Relaxed structures: Cs4SnPb3Br12

In Cs4SnPb3Br12, every Cs atom was replaced by Na, K or Rb. Each began in the structure of Cs4SnPb3Br12, and the atoms and the lattice relaxed within its symmetry.

Na4SnPb3Br12 (I4/m), unstable to distortion according to a learned potential, relaxed in PBEsol (VASP):
{"group": "I4/m", "cell": {"a": 11.14, "c": 11.5}, "sites": [["Br", "4d", 0, 0.5, 0.25], ["Br", "4e", 0, 0, 0.2475], ["Br", "8h", 0.0877, 0.2475, 0], ["Br", "8h", 0.0947, 0.2497, 0.5], ["Na", "8f", 0.25, 0.25, 0.25], ["Pb", "2b", 0, 0, 0.5], ["Pb", "4c", 0, 0.5, 0], ["Sn", "2a", 0, 0, 0]]}

Na4SnPb3Br12 (I4/m), unstable to distortion according to a learned potential, relaxed in r2SCAN (VASP):
{"group": "I4/m", "cell": {"a": 11.269, "c": 11.606}, "sites": [["Br", "4d", 0, 0.5, 0.25], ["Br", "4e", 0, 0, 0.2475], ["Br", "8h", 0.0871, 0.2475, 0], ["Br", "8h", 0.0935, 0.2497, 0.5], ["Na", "8f", 0.25, 0.25, 0.25], ["Pb", "2b", 0, 0, 0.5], ["Pb", "4c", 0, 0.5, 0], ["Sn", "2a", 0, 0, 0]]}

K4SnPb3Br12 (I4/m), unstable to distortion according to a learned potential, relaxed in PBEsol (VASP):
{"group": "I4/m", "cell": {"a": 11.224, "c": 11.708}, "sites": [["Br", "4d", 0, 0.5, 0.25], ["Br", "4e", 0, 0, 0.2475], ["Br", "8h", 0.0806, 0.2474, 0], ["Br", "8h", 0.0866, 0.2498, 0.5], ["K", "8f", 0.25, 0.25, 0.25], ["Pb", "2b", 0, 0, 0.5], ["Pb", "4c", 0, 0.5, 0], ["Sn", "2a", 0, 0, 0]]}

K4SnPb3Br12 (I4/m), unstable to distortion according to a learned potential, relaxed in r2SCAN (VASP):
{"group": "I4/m", "cell": {"a": 11.342, "c": 11.827}, "sites": [["Br", "4d", 0, 0.5, 0.25], ["Br", "4e", 0, 0, 0.2476], ["Br", "8h", 0.08, 0.2474, 0], ["Br", "8h", 0.0854, 0.2498, 0.5], ["K", "8f", 0.25, 0.25, 0.25], ["Pb", "2b", 0, 0, 0.5], ["Pb", "4c", 0, 0.5, 0], ["Sn", "2a", 0, 0, 0]]}

Rb4SnPb3Br12 (I4/m), unstable to distortion according to a learned potential, relaxed in PBEsol (VASP):
{"group": "I4/m", "cell": {"a": 11.294, "c": 11.799}, "sites": [["Br", "4d", 0, 0.5, 0.25], ["Br", "4e", 0, 0, 0.2475], ["Br", "8h", 0.0746, 0.2474, 0], ["Br", "8h", 0.0801, 0.2498, 0.5], ["Pb", "2b", 0, 0, 0.5], ["Pb", "4c", 0, 0.5, 0], ["Rb", "8f", 0.25, 0.25, 0.25], ["Sn", "2a", 0, 0, 0]]}

Rb4SnPb3Br12 (I4/m), unstable to distortion according to a learned potential, relaxed in r2SCAN (VASP):
{"group": "I4/m", "cell": {"a": 11.416, "c": 11.933}, "sites": [["Br", "4d", 0, 0.5, 0.25], ["Br", "4e", 0, 0, 0.2476], ["Br", "8h", 0.0736, 0.2474, 0], ["Br", "8h", 0.0785, 0.2498, 0.5], ["Pb", "2b", 0, 0, 0.5], ["Pb", "4c", 0, 0.5, 0], ["Rb", "8f", 0.25, 0.25, 0.25], ["Sn", "2a", 0, 0, 0]]}

Rb4SnPb3Br12 (I4/m), held on the lattice of Cs4SnPb3Br12, relaxed in HSE06 (VASP):
{"group": "I4/m", "cell": {"a": 11.669, "c": 12.013}, "sites": [["Br", "4d", 0, 0.5, 0.25], ["Br", "4e", 0, 0, 0.2476], ["Br", "8h", 0.0672, 0.2475, 0], ["Br", "8h", 0.0717, 0.2498, 0.5], ["Pb", "2b", 0, 0, 0.5], ["Pb", "4c", 0, 0.5, 0], ["Rb", "8f", 0.25, 0.25, 0.25], ["Sn", "2a", 0, 0, 0]]}

Rb4SnPb3Br12 (I4/m), held on the lattice of Cs4SnPb3Br12, relaxed in PBEsol (VASP):
{"group": "I4/m", "cell": {"a": 11.449, "c": 11.862}, "sites": [["Br", "4d", 0, 0.5, 0.25], ["Br", "4e", 0, 0, 0.2475], ["Br", "8h", 0.0706, 0.2474, 0], ["Br", "8h", 0.076, 0.2498, 0.5], ["Pb", "2b", 0, 0, 0.5], ["Pb", "4c", 0, 0.5, 0], ["Rb", "8f", 0.25, 0.25, 0.25], ["Sn", "2a", 0, 0, 0]]}

Rb4SnPb3Br12 (I4/m), held on the lattice of Cs4SnPb3Br12, relaxed in r2SCAN (VASP):
{"group": "I4/m", "cell": {"a": 11.602, "c": 11.996}, "sites": [["Br", "4d", 0, 0.5, 0.25], ["Br", "4e", 0, 0, 0.2475], ["Br", "8h", 0.0691, 0.2475, 0], ["Br", "8h", 0.0737, 0.2498, 0.5], ["Pb", "2b", 0, 0, 0.5], ["Pb", "4c", 0, 0.5, 0], ["Rb", "8f", 0.25, 0.25, 0.25], ["Sn", "2a", 0, 0, 0]]}
